Relaxed structures: amorphous Si52Ca48 oxynitride with 33% N

A learned potential made each cell by melting and quenching, and DFT then relaxed it at 0 K.

A cell of the glass, with its volume free (Ca20N18O37Si22), relaxed in r2SCAN+rVV10:
97
Lattice="10.9752 0 0 0 10.9752 0 0 0 10.9752" pbc="T T T"
O 6.047 4.075 0.033
O 2.075 6.326 0.072
N 8.74 3.429 0.315
Si 7.143 2.945 0.5
Ca 9.224 8.889 0.508
O 10.516 10.813 0.645
Si 9.334 4.909 0.837
N 6.952 9.707 0.833
N 0.023 4.805 1.084
Si 3.546 9.793 1.134
Ca 4.259 5.752 1.308
Si 1.073 6.077 1.307
O 4.486 8.48 1.276
O 4.033 0.296 1.503
N 6.632 6.949 1.475
O 0.291 7.536 1.622
Si 6.112 8.528 1.682
O 2.164 9.399 1.915
O 4.051 3.234 2.012
O 6.697 2.646 2.118
Si 10.525 0.205 2.236
O 8.551 5.182 2.292
Ca 7.017 0.398 2.47
O 9.162 1.024 2.55
O 2.201 5.831 2.523
O 0.807 1.228 2.564
Si 0.918 8.681 2.642
Si 7.142 5.965 2.797
Ca 10.093 3.132 2.861
Si 5.433 3.431 2.86
N 5.761 5.012 3.137
N 10.705 9.736 3.158
Ca 3.098 1.504 3.298
N 6.131 9.106 3.301
O 1.317 7.748 3.968
Si 1.94 6.134 4.125
O 5.194 2.533 4.245
N 7.54 6.698 4.289
O 3.725 10.376 4.466
Si 6.873 8.164 4.579
Si 5.246 9.889 4.602
N 0.802 5.145 4.83
N 6.422 0.231 4.866
O 3.28 6.461 4.928
Ca 10.161 8.164 4.871
Ca 0.482 0.502 4.988
O 2.039 2.547 4.99
N 10.334 2.741 5.128
O 8.186 9.127 5.075
Ca 5.326 5.675 5.38
Si 6.049 1.83 5.488
Si 0.828 3.545 5.491
O 9.17 0.477 5.558
N 5.57 8.534 5.688
Si 7.794 10.587 5.711
Ca 2.974 8.587 5.827
Si 9.086 2.122 6.038
N 7.47 2.508 6.065
N 0.567 9.287 6.497
O 5.064 1.634 6.745
Ca 0.718 5.956 7.017
O 1.146 0.952 7.22
N 0.971 3.627 7.243
O 4.376 4.751 7.172
Ca 3.251 2.686 7.305
O 7.537 10.337 7.263
O 9.637 1.959 7.669
Si 1.374 10.269 7.652
Si 0.303 2.24 7.926
N 3.021 9.811 7.887
Ca 6.124 8.537 8.007
Ca 6.738 1.32 8.182
Ca 9.565 9.565 8.183
O 2.432 6.319 8.274
Si 3.849 5.489 8.523
O 8.105 7.302 8.649
O 10.308 5.575 8.663
O 4.942 6.59 9.074
O 0.601 10.291 9.095
Si 3.867 10.584 9.153
Si 9.472 6.736 9.347
N 5.526 10.371 9.346
O 3.358 1.164 9.355
O 0.454 2.261 9.551
O 3.466 4.235 9.555
Ca 1.791 8.086 9.598
Ca 1.161 4.521 9.746
O 10.403 8.012 9.688
O 8.299 10.473 9.769
Ca 6.734 6.027 10.206
Ca 9.385 1.425 10.318
O 3.066 9.825 10.529
Si 6.791 10.697 10.458
Ca 1.468 0.59 10.714
N 6.818 1.461 10.701
Ca 4.397 2.491 10.84
O 8.938 6.213 10.849

A cell of the glass, with its volume free (Ca20N18O37Si22), relaxed in r2SCAN+rVV10:
97
Lattice="10.9434 0 0 0 10.9434 0 0 0 10.9434" pbc="T T T"
N 7.199 6.963 0.006
O 9.653 2.976 0.321
N 4.324 0.304 0.423
Ca 7.698 1.946 0.395
N 4.009 3.202 0.834
N 6.609 4.187 0.838
O 0.999 1.726 1.043
O 10.057 8.352 1.095
Si 6.952 5.802 1.231
Ca 2.933 5.406 1.47
Ca 7.855 8.639 1.536
O 1.387 9.553 1.687
Si 5.44 3.346 1.774
O 5.99 1.769 1.882
Si 5.074 0.324 1.968
O 8.455 5.801 2.038
Si 0.395 8.31 2.047
Ca 10.636 0.319 2.288
O 8.563 1.466 2.406
N 5.815 6.414 2.392
O 1.199 6.903 2.371
N 6.411 10.269 2.353
Ca 9.664 3.643 2.611
O 1.188 4.365 2.692
Ca 2.551 2.425 2.784
Si 7.582 0.346 3.143
O 4.02 0.527 3.197
O 8.875 10.199 3.244
N 5.035 3.751 3.352
Si 5.719 5.254 3.633
Si 0.825 5.709 3.579
O 10.85 8.754 3.603
Si 8.588 6.195 3.65
N 8.181 7.796 3.986
Ca 5.713 8.371 3.997
O 0.987 0.881 4.055
N 10.15 5.719 4.065
Ca 2.04 9.645 4.221
Si 9.329 8.992 4.26
N 7.337 5.181 4.434
O 3.533 8.101 4.488
O 7.132 0.737 4.634
O 9.203 3.063 4.841
O 4.694 5.867 4.776
N 1.843 5.864 4.944
Ca 5.155 1.808 5.021
O 2.707 2.581 5.116
Si 3.291 6.689 5.239
Si 1.68 1.37 5.457
Si 8.087 4.012 5.492
O 2.784 0.127 5.834
N 9.348 9.541 5.832
Ca 9.042 1.062 5.931
O 6.909 3.17 6.274
Ca 10.744 5.592 6.388
O 5.935 7.927 6.387
O 1.123 9.015 6.376
Ca 5.748 5.201 6.634
Ca 8.103 7.522 6.581
Ca 2.608 4.169 6.667
N 0.649 1.594 6.756
O 8.658 4.944 6.753
N 3.623 6.597 6.945
Si 10.556 9.123 6.917
Si 3.432 10.736 7.296
N 4.813 0.728 7.442
Si 4.687 7.828 7.407
O 10.269 7.592 7.527
O 3.771 9.174 7.509
O 4.542 3.574 7.661
Si 0.731 0.653 8.123
O 1.233 5.147 8.07
Ca 1.787 7.599 8.06
O 8.444 1.199 8.254
N 10.512 10.239 8.267
Si 4.673 2.112 8.38
Ca 7.763 3.483 8.427
O 2.205 10.875 8.428
O 6.683 5.64 8.638
O 7.675 8.278 8.693
Ca 6.559 10.656 8.927
O 5.182 7.701 8.993
Si 9.507 0.369 9.212
O 3.336 2.036 9.427
Si 6.715 7.133 9.373
N 0.018 1.328 9.565
N 5.827 2.161 9.669
Si 1.397 5.307 9.688
Ca 4.917 4.645 9.913
Ca 9.67 7.813 9.863
O 0.595 6.674 10.019
O 2.93 5.603 10.173
O 0.974 3.908 10.406
O 8.578 10.745 10.415
Si 4.386 1.889 10.74
Si 0.189 2.544 10.798
Ca 2.115 10.879 10.889

A cell of the glass, with its volume free (Ca20N18O37Si22), relaxed in r2SCAN+rVV10:
97
Lattice="10.9214 0 0 0 10.9214 0 0 0 10.9214" pbc="T T T"
N 4.946 8.62 0.03
Si 7.68 3.379 0.547
N 6.043 2.695 0.574
N 1.659 10.722 0.603
O 4.403 0.419 0.694
Si 5.979 0.997 0.716
O 1.635 3.12 0.764
N 7.437 5.046 0.867
Ca 3.253 7.331 0.857
O 8.835 7.442 0.853
O 10.706 4.841 1.14
Ca 10.917 1.33 1.296
O 9.146 10.731 1.85
N 8.49 2.578 2.006
Si 1.849 9.867 2.044
N 0.777 8.515 2.068
N 6.503 0.451 2.228
O 3.279 9.206 2.375
Si 8.07 0.869 2.511
Ca 8.937 5.471 2.531
O 2.381 6.363 2.828
Ca 9.417 8.637 2.779
Ca 1.356 4.315 2.852
Ca 5.76 3.283 2.963
O 1.461 0.191 3.101
Si 1.153 7.363 3.267
Ca 5.088 9.822 3.352
N 0.011 2.436 3.534
O 10.653 6.576 3.494
Si 9.271 2.675 3.636
O 3.506 3.812 3.558
O 8.007 7.223 3.77
Si 0.983 1.243 4.248
N 8.437 1.236 4.15
O 6.209 5.222 4.268
O 9.035 4.056 4.495
O 4.776 1.909 4.626
O 5.443 7.72 4.619
Ca 3.886 5.815 4.664
Si 6.753 6.735 4.665
O 1.519 7.921 4.792
Si 3.456 2.956 4.969
O 0.114 0.313 5.284
N 2.065 2.048 5.261
O 6.342 10.875 5.4
O 3.878 10.472 5.543
O 1.04 5.406 5.63
Ca 9.67 6.218 5.622
Si 7.834 0.66 5.662
Si 4.955 0.756 5.819
Si 1.454 6.927 6.126
Ca 0.093 3.436 6.155
O 7.422 6.6 6.176
N 3.846 3.985 6.255
Ca 7.289 4.194 6.271
O 7.612 2.007 6.5
Ca 4.448 8.548 6.481
N 8.71 10.414 6.545
Si 10.251 0.067 6.675
O 2.993 6.906 6.653
Ca 2.411 0.508 7.026
N 4.65 1.439 7.314
N 0.287 7.33 7.267
O 0.418 10.042 7.442
O 10.509 1.536 7.519
O 9.331 4.446 7.477
Si 4.5 3.131 7.566
Ca 7.783 8.15 7.819
O 5.975 3.729 7.97
O 5.579 8.518 8.278
Si 0.15 8.644 8.266
Ca 2.722 5.45 8.422
Ca 6.961 1.704 8.607
O 3.656 3.452 8.964
Si 10.853 1.7 9.15
Si 9.375 4.225 9.103
O 9.708 8.659 9.136
O 1.457 0.934 9.185
O 1.359 8.899 9.435
O 3.499 10.448 9.404
N 0.048 3.424 9.475
O 4.308 6.429 9.678
N 6.984 6.91 9.711
Si 5.458 7.634 9.668
O 9.372 5.728 9.845
N 8.222 3.254 9.855
Ca 5.738 4.672 9.935
Si 1.93 10.379 9.965
O 9.936 0.813 10.103
N 6.394 0.062 10.207
O 1.592 5.586 10.399
Si 4.865 10.183 10.42
Ca 3.21 2.028 10.605
Ca 8.546 9.964 10.643
Si 8.064 6.31 10.813
Si 0.762 4.256 10.889
Ca 10.905 7.176 10.908
